Relaxed structures from a DFT study of an adlayer of C2H5 on Co(0001)

They can include metastable forms and reference structures, such as a clean host or a free molecule. Learned potentials proposed many of the starting structures, and made any amorphous part.

A slab (C14Co64H35, net moment 103 μB), relaxed in rev-vdW-DF2 with the first 32 atoms held:
113
Lattice="9.913 0 0 -4.9565 8.5849 0 0 0 22.5" pbc="T T F"
Co 0 1.431 6
Co 2.478 1.431 6
Co 4.957 1.431 6
Co 7.435 1.431 6
Co -1.239 3.577 6
Co 1.239 3.577 6
Co 3.717 3.577 6
Co 6.196 3.577 6
Co -2.478 5.723 6
Co 0 5.723 6
Co 2.478 5.723 6
Co 4.957 5.723 6
Co -3.717 7.87 6
Co -1.239 7.87 6
Co 1.239 7.87 6
Co 3.717 7.87 6
Co 1.239 0.715 8.001
Co 3.717 0.715 8.001
Co 6.196 0.715 8.001
Co 8.674 0.715 8.001
Co 0 2.862 8.001
Co 2.478 2.862 8.001
Co 4.957 2.862 8.001
Co 7.435 2.862 8.001
Co -1.239 5.008 8.001
Co 1.239 5.008 8.001
Co 3.717 5.008 8.001
Co 6.196 5.008 8.001
Co -2.478 7.154 8.001
Co 0 7.154 8.001
Co 2.478 7.154 8.001
Co 4.957 7.154 8.001
Co 0.014 1.423 10.013
Co 2.492 1.403 10.03
Co 4.928 1.426 10.043
Co 7.431 1.443 10.004
Co -1.241 3.571 10.001
Co 1.239 3.581 10.008
Co 3.712 3.571 10.019
Co 0.017 5.713 10.034
Co 2.471 5.72 10.045
Co 4.971 5.723 10.043
Co 1.241 7.873 10.011
Co 3.71 7.865 9.991
Co 6.2 3.599 10.058
Co -2.491 5.736 10.058
Co -3.706 7.861 10.052
Co -1.261 7.879 10.096
Co 8.651 0.735 11.916
Co 6.188 0.756 11.923
Co 2.46 2.821 11.921
Co 0 2.87 11.918
Co -1.253 5.003 11.908
Co 3.74 5.025 11.936
Co 0.034 7.17 11.923
Co 4.899 7.191 11.929
Co 1.234 0.634 11.996
Co 7.452 2.825 11.983
Co 4.944 2.869 11.955
Co 2.432 7.135 11.976
Co 1.275 4.937 12.101
Co 3.743 0.756 12.158
Co 6.123 4.966 12.174
Co -2.445 7.083 12.186
C 7.499 1.561 13.615
C 1.22 3.276 13.647
H 8.271 0.738 13.725
H 0.342 2.546 13.661
H 2.096 2.545 13.687
C 4.724 4.436 13.733
H 3.599 4.645 13.66
H -1.176 4.833 13.657
C 1.401 6.68 13.651
H 4.883 7.422 13.714
C -4.127 8.124 13.689
H 6.54 1.005 13.792
C -1.997 5.631 13.765
H 1.263 5.581 13.806
H 0.34 7.041 13.763
H 4.731 3.322 13.862
H 7.008 4.992 13.895
H -3.287 7.422 13.903
C 4.034 0.657 14.202
H 4.929 0.043 14.341
H -1.767 8.563 14.356
C 7.67 2.432 14.866
H -1.295 2.983 14.867
H 6.865 3.168 14.937
H 3.176 6.829 14.933
C 2.121 7.128 14.935
C 0.68 0.346 14.989
H -0.183 1.02 14.98
C 1.191 3.865 15.07
C 5.044 5.007 15.13
H 5.144 6.099 15.123
H 2.087 8.215 15.077
H 1.572 0.95 15.189
H 0.338 4.539 15.232
C -1.718 6.164 15.186
C 4.051 1.674 15.342
H 3.301 2.471 15.266
H 2.105 4.429 15.302
H -0.771 6.712 15.263
H 5.031 2.159 15.456
H 5.97 4.608 15.561
H -2.507 6.836 15.552
H 7.637 1.819 15.788
H 1.111 3.058 15.821
H 4.24 4.753 15.844
H 1.65 6.677 15.829
H -1.672 5.322 15.902
H -4.409 8.254 15.856
H 3.857 1.149 16.298

A slab (C14Co64H35, net moment 102.9 μB), relaxed in rev-vdW-DF2 with the first 32 atoms held:
113
Lattice="9.913 0 0 -4.9565 8.5849 0 0 0 22.5" pbc="T T F"
Co 0 1.431 6
Co 2.478 1.431 6
Co 4.957 1.431 6
Co 7.435 1.431 6
Co -1.239 3.577 6
Co 1.239 3.577 6
Co 3.717 3.577 6
Co 6.196 3.577 6
Co -2.478 5.723 6
Co 0 5.723 6
Co 2.478 5.723 6
Co 4.957 5.723 6
Co -3.717 7.87 6
Co -1.239 7.87 6
Co 1.239 7.87 6
Co 3.717 7.87 6
Co 1.239 0.715 8.001
Co 3.717 0.715 8.001
Co 6.196 0.715 8.001
Co 8.674 0.715 8.001
Co 0 2.862 8.001
Co 2.478 2.862 8.001
Co 4.957 2.862 8.001
Co 7.435 2.862 8.001
Co -1.239 5.008 8.001
Co 1.239 5.008 8.001
Co 3.717 5.008 8.001
Co 6.196 5.008 8.001
Co -2.478 7.154 8.001
Co 0 7.154 8.001
Co 2.478 7.154 8.001
Co 4.957 7.154 8.001
Co 0.007 1.435 10.013
Co 2.471 1.415 9.994
Co 4.959 1.439 10.017
Co 7.444 1.46 10.033
Co 1.249 3.591 10.009
Co 3.733 3.583 10.023
Co 6.21 3.553 10.037
Co 2.467 5.743 10.008
Co 4.948 5.74 10.018
Co -1.248 7.854 10.004
Co 1.256 7.862 10.013
Co -1.263 3.589 10.08
Co -2.468 5.709 10.063
Co -0.011 5.704 10.066
Co -3.727 7.852 10.067
Co 3.723 7.86 10.072
Co 3.69 0.692 11.9
Co 6.225 0.714 11.914
Co 8.692 0.765 11.934
Co 2.487 2.841 11.907
Co 0.026 2.904 11.923
Co 6.132 4.973 11.911
Co 3.654 5.058 11.925
Co 0.016 7.156 11.927
Co 1.173 0.669 11.98
Co 4.888 2.782 12.026
Co 1.237 4.973 11.995
Co -2.446 7.139 11.989
Co 7.422 2.886 12.138
Co 2.422 7.193 12.055
Co -1.232 5.087 12.2
Co 4.924 7.102 12.183
H 5.772 0.379 13.628
H 3.413 0.87 13.633
C 3.649 2 13.591
C 0.081 0.324 13.687
H 2.59 2.422 13.655
C 0.407 4.149 13.67
H 5.595 4.721 13.653
H 3.845 4.903 13.72
C 4.802 5.525 13.694
C 1.366 7.967 13.674
H 9.039 0.925 13.781
H 0.193 3.042 13.76
H -2.927 7.007 13.767
H 0.507 7.258 13.798
C -2.033 6.326 13.893
H 4.669 7.872 13.889
H -0.579 4.582 13.956
H 6.909 1.73 14.241
C 7.209 2.779 14.189
H -2.512 5.378 14.177
H 6.282 3.341 14.345
H 2.287 3.93 14.796
C 1.34 4.478 14.842
C 0.907 0.69 14.931
H 1.594 5.54 14.852
H 1.847 0.126 14.976
H 1.166 1.756 14.965
C 4.179 2.237 15.015
H -0.983 7.898 15.03
H 7.852 0.09 15.102
C -1.288 6.847 15.126
C 2.014 8.023 15.067
H 5.098 1.671 15.212
H 4.399 3.295 15.21
C 4.917 6.017 15.152
H 5.843 6.573 15.334
H -0.882 2.49 15.417
C 8.082 3.042 15.415
H -0.391 6.265 15.377
H 4.083 6.661 15.444
H 2.322 7.034 15.419
H -1.597 4.104 15.58
H 3.428 1.917 15.761
H 0.861 4.234 15.81
H 1.294 8.406 15.815
H 0.344 0.463 15.857
H 4.924 5.159 15.851
H -1.952 6.784 16.011
H 7.529 2.71 16.316

A slab (C14Co64H35, net moment 103 μB), relaxed in rev-vdW-DF2 with the first 32 atoms held:
113
Lattice="9.913 0 0 -4.9565 8.5849 0 0 0 22.5" pbc="T T F"
Co 0 1.431 6
Co 2.478 1.431 6
Co 4.957 1.431 6
Co 7.435 1.431 6
Co -1.239 3.577 6
Co 1.239 3.577 6
Co 3.717 3.577 6
Co 6.196 3.577 6
Co -2.478 5.723 6
Co 0 5.723 6
Co 2.478 5.723 6
Co 4.957 5.723 6
Co -3.717 7.87 6
Co -1.239 7.87 6
Co 1.239 7.87 6
Co 3.717 7.87 6
Co 1.239 0.715 8.001
Co 3.717 0.715 8.001
Co 6.196 0.715 8.001
Co 8.674 0.715 8.001
Co 0 2.862 8.001
Co 2.478 2.862 8.001
Co 4.957 2.862 8.001
Co 7.435 2.862 8.001
Co -1.239 5.008 8.001
Co 1.239 5.008 8.001
Co 3.717 5.008 8.001
Co 6.196 5.008 8.001
Co -2.478 7.154 8.001
Co 0 7.154 8.001
Co 2.478 7.154 8.001
Co 4.957 7.154 8.001
Co 0.007 1.435 10.015
Co 2.47 1.413 9.995
Co 4.958 1.438 10.018
Co 7.443 1.457 10.037
Co 1.25 3.59 10.012
Co 3.733 3.581 10.024
Co 6.21 3.551 10.035
Co 2.466 5.738 10.006
Co 4.948 5.74 10.015
Co -1.248 7.853 10.007
Co 1.252 7.863 10.01
Co -1.263 3.586 10.079
Co -2.467 5.71 10.061
Co -0.01 5.702 10.066
Co -3.727 7.85 10.069
Co 3.727 7.859 10.069
Co 3.69 0.69 11.904
Co 6.223 0.709 11.923
Co 8.693 0.759 11.935
Co 2.488 2.838 11.909
Co 0.027 2.901 11.925
Co 6.133 4.973 11.902
Co 3.652 5.056 11.923
Co 0.019 7.152 11.931
Co 1.173 0.663 11.982
Co 4.891 2.776 12.028
Co 1.237 4.97 11.999
Co -2.442 7.14 11.996
Co 2.424 7.188 12.029
Co 7.423 2.879 12.136
Co -1.237 5.08 12.181
Co 4.926 7.093 12.19
H 3.408 0.872 13.637
C 3.661 1.998 13.601
H 5.605 4.655 13.576
C 0.077 0.305 13.686
H 5.78 0.357 13.702
H 2.609 2.438 13.663
C 0.426 4.159 13.683
H 3.877 4.885 13.723
C 4.843 5.487 13.694
C 1.35 7.942 13.651
H 9.032 0.9 13.78
H 0.212 3.05 13.757
H -2.956 6.984 13.782
H 0.494 7.232 13.79
C -2.046 6.327 13.897
H 4.669 7.851 13.898
H -0.561 4.591 13.958
H 6.912 1.706 14.246
C 7.209 2.756 14.187
H -2.497 5.361 14.164
H 6.278 3.31 14.346
H 2.329 4.002 14.788
C 0.902 0.69 14.925
H 1.17 1.754 14.938
C 1.341 4.467 14.877
H 1.839 0.121 14.983
C 4.184 2.218 15.033
H 1.505 5.542 14.982
H 2.802 6.992 14.987
H -0.988 7.892 15.04
C 2.151 7.867 14.958
H 7.746 0.163 15.097
C -1.308 6.845 15.133
H 5.091 1.634 15.234
H 4.417 3.27 15.24
C 5.047 5.874 15.187
H 5.579 6.818 15.348
H -0.879 2.477 15.41
C 8.085 3.028 15.41
H -0.423 6.251 15.394
H -1.594 4.09 15.567
H 5.635 5.097 15.705
H 4.09 5.942 15.721
H 3.42 1.903 15.768
H 0.887 4.107 15.821
H 1.474 7.817 15.831
H 0.335 0.487 15.853
H -1.984 6.79 16.01
H 7.535 2.7 16.315

A slab (C16Co64H40, net moment 104.4 μB), relaxed in rev-vdW-DF2 with the first 32 atoms held:
120
Lattice="9.913 0 0 -4.9565 8.5849 0 0 0 22.5" pbc="T T F"
Co 0 1.431 6
Co 2.478 1.431 6
Co 4.957 1.431 6
Co 7.435 1.431 6
Co -1.239 3.577 6
Co 1.239 3.577 6
Co 3.717 3.577 6
Co 6.196 3.577 6
Co -2.478 5.723 6
Co 0 5.723 6
Co 2.478 5.723 6
Co 4.957 5.723 6
Co -3.717 7.87 6
Co -1.239 7.87 6
Co 1.239 7.87 6
Co 3.717 7.87 6
Co 1.239 0.715 8.001
Co 3.717 0.715 8.001
Co 6.196 0.715 8.001
Co 8.674 0.715 8.001
Co 0 2.862 8.001
Co 2.478 2.862 8.001
Co 4.957 2.862 8.001
Co 7.435 2.862 8.001
Co -1.239 5.008 8.001
Co 1.239 5.008 8.001
Co 3.717 5.008 8.001
Co 6.196 5.008 8.001
Co -2.478 7.154 8.001
Co 0 7.154 8.001
Co 2.478 7.154 8.001
Co 4.957 7.154 8.001
Co -0.018 1.421 10.005
Co 2.503 1.445 10.02
Co 4.933 1.429 10.003
Co -1.263 3.575 10.003
Co 3.699 3.568 10.005
Co 6.22 3.592 10.02
Co -2.496 5.714 10.005
Co 0.025 5.738 10.02
Co 2.455 5.721 10.003
Co -3.741 7.867 10.003
Co 1.221 7.86 10.005
Co 3.742 7.884 10.02
Co 7.46 1.44 10.068
Co 1.265 3.586 10.068
Co 4.982 5.732 10.068
Co -1.214 7.879 10.068
Co 1.258 0.75 11.857
Co 6.172 0.719 11.864
Co -0.024 2.866 11.864
Co 4.976 2.896 11.857
Co -1.219 5.043 11.857
Co 3.694 5.012 11.864
Co -2.501 7.158 11.864
Co 2.498 7.189 11.857
Co 3.807 0.705 12.176
Co 8.661 0.651 12.185
Co 2.465 2.797 12.184
Co 7.524 2.85 12.176
Co 6.183 4.944 12.183
Co 1.328 4.997 12.175
Co -0.012 7.091 12.183
Co 5.046 7.143 12.176
H 1.186 0.701 13.618
H 6.241 0.748 13.626
H 4.902 2.845 13.618
H 0.046 2.893 13.626
H -1.293 4.993 13.617
H 3.763 5.04 13.625
H 2.424 7.14 13.617
H -2.432 7.186 13.625
C 5.214 0.258 13.718
C 2.127 1.34 13.716
C -0.982 2.404 13.718
C 5.843 3.486 13.716
C 2.735 4.55 13.716
C -0.352 5.632 13.715
C -3.46 6.697 13.716
C 3.366 7.779 13.716
H 2.902 0.546 13.842
H -0.689 1.333 13.849
H 6.619 2.693 13.842
H 3.027 3.478 13.846
H 0.423 4.839 13.841
H -3.17 5.625 13.845
H 4.141 6.986 13.841
H 0.549 7.771 13.847
C 4.78 0.708 15.122
C 1.955 1.94 15.12
C -1.417 2.856 15.121
C 5.669 4.087 15.119
C 2.3 5 15.119
C -0.525 6.232 15.119
C -3.894 7.148 15.119
C 3.193 8.379 15.12
H 7.31 0.488 15.164
H 4.607 1.783 15.164
H 1.116 2.634 15.163
H -1.594 3.93 15.161
H 4.832 4.783 15.16
H 2.128 6.076 15.161
H -1.363 6.929 15.16
H -4.067 8.223 15.161
H 3.861 0.223 15.466
H 9.033 0.338 15.469
H 7.579 2.368 15.465
H 2.838 2.485 15.468
H 1.382 4.515 15.463
H 6.553 4.631 15.467
H 5.101 6.662 15.464
H 0.359 6.775 15.468
H 5.549 0.471 15.879
H 1.767 1.155 15.874
H -0.647 2.623 15.878
H 5.479 3.304 15.874
H 3.07 4.764 15.876
H -0.717 5.448 15.874
H -3.124 6.913 15.875
H 3.004 7.593 15.874

A slab (C16Co64H40, net moment 103.6 μB), relaxed in rev-vdW-DF2 with the first 32 atoms held:
120
Lattice="9.913 0 0 -4.9565 8.5849 0 0 0 22.5" pbc="T T F"
Co 0 1.431 6
Co 2.478 1.431 6
Co 4.957 1.431 6
Co 7.435 1.431 6
Co -1.239 3.577 6
Co 1.239 3.577 6
Co 3.717 3.577 6
Co 6.196 3.577 6
Co -2.478 5.723 6
Co 0 5.723 6
Co 2.478 5.723 6
Co 4.957 5.723 6
Co -3.717 7.87 6
Co -1.239 7.87 6
Co 1.239 7.87 6
Co 3.717 7.87 6
Co 1.239 0.715 8.001
Co 3.717 0.715 8.001
Co 6.196 0.715 8.001
Co 8.674 0.715 8.001
Co 0 2.862 8.001
Co 2.478 2.862 8.001
Co 4.957 2.862 8.001
Co 7.435 2.862 8.001
Co -1.239 5.008 8.001
Co 1.239 5.008 8.001
Co 3.717 5.008 8.001
Co 6.196 5.008 8.001
Co -2.478 7.154 8.001
Co 0 7.154 8.001
Co 2.478 7.154 8.001
Co 4.957 7.154 8.001
Co 2.464 1.425 10.015
Co 4.964 1.445 9.989
Co -1.259 3.551 10.023
Co 1.232 3.587 10.039
Co 3.73 3.588 9.995
Co 6.226 3.588 10.035
Co -2.5 5.703 10.006
Co 0.017 5.734 10.022
Co 2.457 5.714 10.04
Co 4.966 5.708 10.029
Co -3.72 7.899 10.017
Co -1.223 7.863 10.022
Co 1.214 7.857 10.029
Co 3.707 7.884 10.029
Co 0.005 1.389 10.07
Co 7.46 1.435 10.097
Co 3.738 0.729 11.913
Co 6.184 0.71 11.917
Co -0.013 2.821 11.906
Co 2.537 2.863 11.901
Co 5.053 2.89 11.907
Co -1.211 4.996 11.873
Co -2.485 7.142 11.857
Co 2.465 7.163 11.922
Co 4.955 7.177 11.91
Co 3.655 4.986 11.958
Co 1.333 0.776 12.111
Co 7.506 2.813 12.206
Co 1.198 5.038 12.162
Co 6.181 5.111 12.158
Co -0.016 7.23 12.166
Co 8.632 0.619 12.266
H 4.18 1.059 13.608
C 2.766 4.228 13.63
H -2.456 7.06 13.601
C 4.893 0.169 13.674
H 5.898 0.689 13.729
C -1.008 2.345 13.736
H 0.051 2.78 13.65
H 2.967 3.111 13.686
C 5.898 3.37 13.663
H 1.651 4.245 13.745
H 5.42 4.398 13.659
H -1.169 4.935 13.669
C -0.203 5.538 13.707
C -3.399 6.436 13.712
H 2.303 7.145 13.713
H 6.984 3.627 13.783
H -0.606 6.576 13.759
H 5.73 7.209 13.772
C 3.283 7.722 13.826
H 9.146 1.258 13.868
H 4.023 6.909 13.901
C 1.622 0.766 14.18
H 2.408 0.025 14.298
H 0.678 0.237 14.353
H 4.4 2.589 15.033
C 5.475 2.777 15
C 3.281 4.788 14.954
H 4.364 4.852 14.988
C 0.299 5.323 15.141
H 2.908 5.792 15.126
C -0.285 8.277 15.123
H 5.966 1.825 15.199
H 1.31 2.712 15.197
C -1.381 2.759 15.169
C -3.261 6.003 15.183
H -1.137 7.599 15.238
C 3.176 8.284 15.249
C 1.811 1.749 15.323
H -1.578 3.827 15.264
H 0.623 4.3 15.348
H -2.524 5.214 15.35
H 7.321 0.424 15.356
H 1.144 5.976 15.361
H 2.869 1.966 15.512
H 7.655 2.239 15.537
H 0.597 7.764 15.514
H 9.063 0.181 15.582
H 5.703 5.66 15.609
H 4.478 0.542 15.795
H 5.72 3.445 15.844
H 2.96 4.171 15.812
H -2.961 6.873 15.795
H -0.568 2.522 15.872
H -0.484 5.564 15.88
H 2.978 7.476 15.978
H 1.424 1.308 16.263

A slab (C16Co64H40, net moment 103.6 μB), relaxed in rev-vdW-DF2 with the first 32 atoms held:
120
Lattice="9.913 0 0 -4.9565 8.5849 0 0 0 22.5" pbc="T T F"
Co 0 1.431 6
Co 2.478 1.431 6
Co 4.957 1.431 6
Co 7.435 1.431 6
Co -1.239 3.577 6
Co 1.239 3.577 6
Co 3.717 3.577 6
Co 6.196 3.577 6
Co -2.478 5.723 6
Co 0 5.723 6
Co 2.478 5.723 6
Co 4.957 5.723 6
Co -3.717 7.87 6
Co -1.239 7.87 6
Co 1.239 7.87 6
Co 3.717 7.87 6
Co 1.239 0.715 8.001
Co 3.717 0.715 8.001
Co 6.196 0.715 8.001
Co 8.674 0.715 8.001
Co 0 2.862 8.001
Co 2.478 2.862 8.001
Co 4.957 2.862 8.001
Co 7.435 2.862 8.001
Co -1.239 5.008 8.001
Co 1.239 5.008 8.001
Co 3.717 5.008 8.001
Co 6.196 5.008 8.001
Co -2.478 7.154 8.001
Co 0 7.154 8.001
Co 2.478 7.154 8.001
Co 4.957 7.154 8.001
Co 2.457 1.428 10.006
Co 4.96 1.44 9.978
Co -1.264 3.552 10.018
Co 1.232 3.594 10.036
Co 3.726 3.592 9.994
Co 6.222 3.579 10.024
Co -2.502 5.704 9.995
Co 0.016 5.734 10.022
Co 4.959 5.708 10.028
Co -3.727 7.901 10.014
Co -1.223 7.856 10.015
Co 0.003 1.393 10.062
Co 7.462 1.431 10.101
Co 2.456 5.728 10.066
Co 1.225 7.845 10.055
Co 3.705 7.883 10.06
Co -2.495 7.136 11.849
Co 3.714 0.723 11.884
Co 6.16 0.713 11.9
Co -0.017 2.832 11.894
Co 2.528 2.868 11.896
Co 5.036 2.883 11.896
Co -1.22 5.003 11.864
Co 4.96 7.151 11.928
Co 3.641 5.003 11.973
Co 2.514 7.177 12.017
Co 1.324 0.783 12.105
Co 6.182 5.081 12.1
Co 7.492 2.811 12.201
Co 1.185 5.056 12.168
Co -0.023 7.232 12.175
Co 8.643 0.631 12.291
H -2.706 7.221 13.55
H 4.006 0.995 13.605
C 2.715 4.222 13.61
H 5.379 4.378 13.625
H -1.195 4.904 13.637
C -3.528 6.438 13.623
C 4.812 0.189 13.657
H 5.719 0.845 13.688
C -1.013 2.343 13.738
H -0.035 2.929 13.671
H 2.928 3.11 13.688
C 5.868 3.36 13.658
H 1.601 4.232 13.739
C -0.248 5.539 13.71
H 5.454 7.065 13.727
H -0.603 1.298 13.819
H 6.951 3.628 13.776
H -0.688 6.563 13.762
H 2.257 7.247 13.903
C 2.95 8.13 14.014
H 7.216 0.363 14.235
C 1.646 0.76 14.175
H 2.465 0.057 14.311
H 0.737 0.175 14.325
C 3.235 4.845 14.897
H 4.316 4.961 14.907
H 4.36 2.59 15.02
C 5.434 2.784 15.001
H 2.816 5.837 15.025
H -2.371 5.346 15.138
C -3.257 5.98 15.068
C -0.265 8.287 15.114
H 5.936 1.846 15.235
C -1.46 2.597 15.188
H 1.252 2.695 15.186
C 0.216 5.287 15.153
C 1.771 1.744 15.327
H 0.535 4.257 15.334
H 4.475 7.131 15.308
H -1.062 7.552 15.275
C 3.736 7.933 15.319
H -1.899 3.587 15.354
H 1.049 5.935 15.426
H 7.715 1.857 15.505
H 5.828 5.428 15.523
H 0.676 7.839 15.455
H 9.21 0.263 15.631
H 2.816 1.989 15.552
H -3.085 6.862 15.712
H 4.473 0.54 15.794
H 5.661 3.468 15.837
H 2.956 4.252 15.788
H -0.615 2.504 15.885
H -0.588 5.496 15.878
H 3.029 7.696 16.139
H 1.365 1.291 16.253

A slab (C18Co64H45, net moment 103.1 μB), relaxed in rev-vdW-DF2 with the first 32 atoms held:
127
Lattice="9.913 0 0 -4.9565 8.5849 0 0 0 22.5" pbc="T T F"
Co 0 1.431 6
Co 2.478 1.431 6
Co 4.957 1.431 6
Co 7.435 1.431 6
Co -1.239 3.577 6
Co 1.239 3.577 6
Co 3.717 3.577 6
Co 6.196 3.577 6
Co -2.478 5.723 6
Co 0 5.723 6
Co 2.478 5.723 6
Co 4.957 5.723 6
Co -3.717 7.87 6
Co -1.239 7.87 6
Co 1.239 7.87 6
Co 3.717 7.87 6
Co 1.239 0.715 8.001
Co 3.717 0.715 8.001
Co 6.196 0.715 8.001
Co 8.674 0.715 8.001
Co 0 2.862 8.001
Co 2.478 2.862 8.001
Co 4.957 2.862 8.001
Co 7.435 2.862 8.001
Co -1.239 5.008 8.001
Co 1.239 5.008 8.001
Co 3.717 5.008 8.001
Co 6.196 5.008 8.001
Co -2.478 7.154 8.001
Co 0 7.154 8.001
Co 2.478 7.154 8.001
Co 4.957 7.154 8.001
Co 4.939 1.412 10.02
Co -1.254 3.576 10.034
Co 1.234 3.574 9.992
Co 3.727 3.598 10.014
Co 6.205 3.58 10.046
Co -2.474 5.708 10.015
Co -0.016 5.706 9.993
Co 2.5 5.746 10.045
Co 4.976 5.711 10.016
Co -3.721 7.886 10.013
Co -1.233 7.888 10.002
Co 1.259 7.859 10.014
Co 3.699 7.879 10.046
Co 0.004 1.409 10.08
Co 2.488 1.398 10.097
Co 7.443 1.438 10.069
Co 6.16 0.683 11.929
Co 4.928 2.791 11.909
Co 0.004 2.868 11.93
Co 2.462 2.895 11.887
Co 1.245 5.045 11.893
Co 0 7.128 11.877
Co -2.468 7.184 11.866
Co 4.94 7.173 11.889
Co 7.442 2.821 12.034
Co -1.184 4.991 12.006
Co 3.654 5.016 12.023
Co 6.206 5.026 12.006
Co 8.671 0.673 12.12
Co 1.238 0.834 12.198
Co 2.413 7.216 12.198
Co 3.705 0.686 12.333
H -2.872 7.094 13.534
H 4.298 3.109 13.574
H 4.941 6.837 13.633
H 5.343 0.116 13.701
H 2.065 3.643 13.738
C 2.436 4.679 13.727
H 1.485 5.272 13.743
H 0.134 6.98 13.712
C 0.959 7.744 13.737
C -2.38 8.122 13.72
H 0.117 3.009 13.788
C 4.132 7.62 13.758
H 1.662 0.164 13.871
H 7.839 0.89 13.865
H 6.33 1.698 13.894
C 7.405 1.912 13.887
C 0.59 2.001 13.911
C 4.074 2.052 13.875
H 4.736 4.798 13.897
H 3.23 6.978 13.873
H 2.99 2.098 13.998
H 6.118 3.745 14.038
H -1.764 4.105 14.03
C 5.827 4.791 13.984
C -1.088 4.954 14.004
H -1.718 5.838 14.011
H -0.26 1.346 14.054
C 3.028 4.857 15.138
C -1.814 7.929 15.132
C -0.236 4.945 15.249
H -1.161 7.062 15.196
C 1.475 7.711 15.181
C 4.418 8.148 15.178
C 1.292 2.035 15.285
C 4.678 1.97 15.299
C 7.734 2.448 15.29
C 6.16 5.45 15.311
H 3.633 5.754 15.267
H -4.433 8.344 15.32
H 7.033 0.005 15.396
H 1.954 2.885 15.45
H 3.678 4.021 15.397
H 0.39 4.064 15.359
H 0.414 5.81 15.356
H 5.902 6.503 15.36
H 2.077 6.841 15.431
H 3.707 0.195 15.485
H 8.854 0.477 15.459
H 1.883 1.145 15.5
H 5.314 1.109 15.511
H -1.119 2.629 15.453
H 5.292 2.852 15.504
H 7.216 3.375 15.541
H -2.705 5.367 15.602
H 2.233 4.884 15.901
H 4.136 7.401 15.937
H 0.636 7.727 15.895
H -2.614 7.752 15.868
H 7.409 1.724 16.061
H 3.88 1.975 16.058
H 0.533 2.079 16.087
H -0.898 4.952 16.14
H 5.578 4.959 16.117

A slab (C18Co64H45, net moment 103.5 μB), relaxed in rev-vdW-DF2 with the first 32 atoms held:
127
Lattice="9.913 0 0 -4.9565 8.5849 0 0 0 22.5" pbc="T T F"
Co 0 1.431 6
Co 2.478 1.431 6
Co 4.957 1.431 6
Co 7.435 1.431 6
Co -1.239 3.577 6
Co 1.239 3.577 6
Co 3.717 3.577 6
Co 6.196 3.577 6
Co -2.478 5.723 6
Co 0 5.723 6
Co 2.478 5.723 6
Co 4.957 5.723 6
Co -3.717 7.87 6
Co -1.239 7.87 6
Co 1.239 7.87 6
Co 3.717 7.87 6
Co 1.239 0.715 8.001
Co 3.717 0.715 8.001
Co 6.196 0.715 8.001
Co 8.674 0.715 8.001
Co 0 2.862 8.001
Co 2.478 2.862 8.001
Co 4.957 2.862 8.001
Co 7.435 2.862 8.001
Co -1.239 5.008 8.001
Co 1.239 5.008 8.001
Co 3.717 5.008 8.001
Co 6.196 5.008 8.001
Co -2.478 7.154 8.001
Co 0 7.154 8.001
Co 2.478 7.154 8.001
Co 4.957 7.154 8.001
Co 2.46 1.425 10.037
Co -1.25 3.578 10.012
Co 1.236 3.571 9.99
Co 6.208 3.582 10.029
Co -2.473 5.717 10.025
Co -0.014 5.714 9.999
Co 2.497 5.712 10.011
Co 4.958 5.721 10.041
Co -1.248 7.865 10.015
Co 1.234 7.887 10.012
Co 3.722 7.893 10.021
Co -0.01 1.409 10.078
Co 4.972 1.436 10.06
Co 7.43 1.425 10.077
Co 3.744 3.597 10.058
Co -3.703 7.878 10.055
Co 3.695 0.719 11.936
Co 0.017 2.867 11.916
Co 2.49 2.882 11.906
Co 1.258 5 11.889
Co 0.017 7.134 11.905
Co 2.481 7.157 11.892
Co 4.932 7.187 11.926
Co 4.926 2.802 12.022
Co 7.431 2.826 11.979
Co -1.191 5.002 11.988
Co 6.165 5.04 11.971
Co -2.468 7.2 11.989
Co 6.142 0.613 12.131
Co 8.665 0.646 12.164
Co 1.241 0.788 12.155
Co 3.673 5.031 12.169
H 3.216 1.281 13.722
C 3.807 2.225 13.723
H -0.092 3.065 13.709
H 4.508 6.859 13.749
H -0.1 7.058 13.734
H 7.774 0.99 13.836
H 6.191 1.689 13.814
C 7.264 1.977 13.806
C 0.474 2.093 13.82
H 2.991 2.979 13.773
H 1.46 4.345 13.76
C 2.222 5.155 13.816
H 1.616 6.071 13.784
H -3.477 6.99 13.849
C 3.919 7.802 13.836
C 0.445 8.038 13.826
H 1.309 0.111 13.912
H 5.945 3.815 13.855
H 4.429 4.633 13.889
C 5.521 4.826 13.874
H 2.886 7.429 13.883
C -2.872 7.906 13.863
H 4.578 0.145 13.96
H -0.327 1.381 13.996
H -1.968 4.25 13.963
C -1.272 5.085 13.976
H -1.877 5.983 13.982
C 4.436 2.25 15.13
C 1.197 2.196 15.162
C 7.535 2.563 15.202
C -0.449 5.046 15.24
C 2.794 5.1 15.234
C 5.847 5.436 15.241
C -2.159 7.942 15.219
C 1.14 7.98 15.191
H 5.08 1.394 15.321
H 1.819 3.08 15.275
H 5.033 3.135 15.329
H 0.181 4.167 15.35
C 4.216 8.311 15.266
H 3.368 0.263 15.423
H 6.708 0.271 15.391
H 1.827 1.336 15.375
H -1.314 2.724 15.381
H 7.036 3.511 15.393
H -2.994 5.518 15.422
H 0.192 5.917 15.372
H 3.463 5.936 15.428
H 5.421 6.422 15.415
H -1.475 7.108 15.365
H 1.781 7.116 15.354
H 8.698 0.674 15.519
H 3.363 4.197 15.452
H -4.633 8.435 15.462
H 3.65 2.216 15.904
H 7.174 1.885 15.997
H 0.456 2.227 15.983
H 5.441 4.798 16.049
H 1.988 5.151 15.985
H 3.839 7.597 16.017
H -2.903 7.859 16.034
H 0.375 7.944 15.988
H -1.133 5.033 16.115
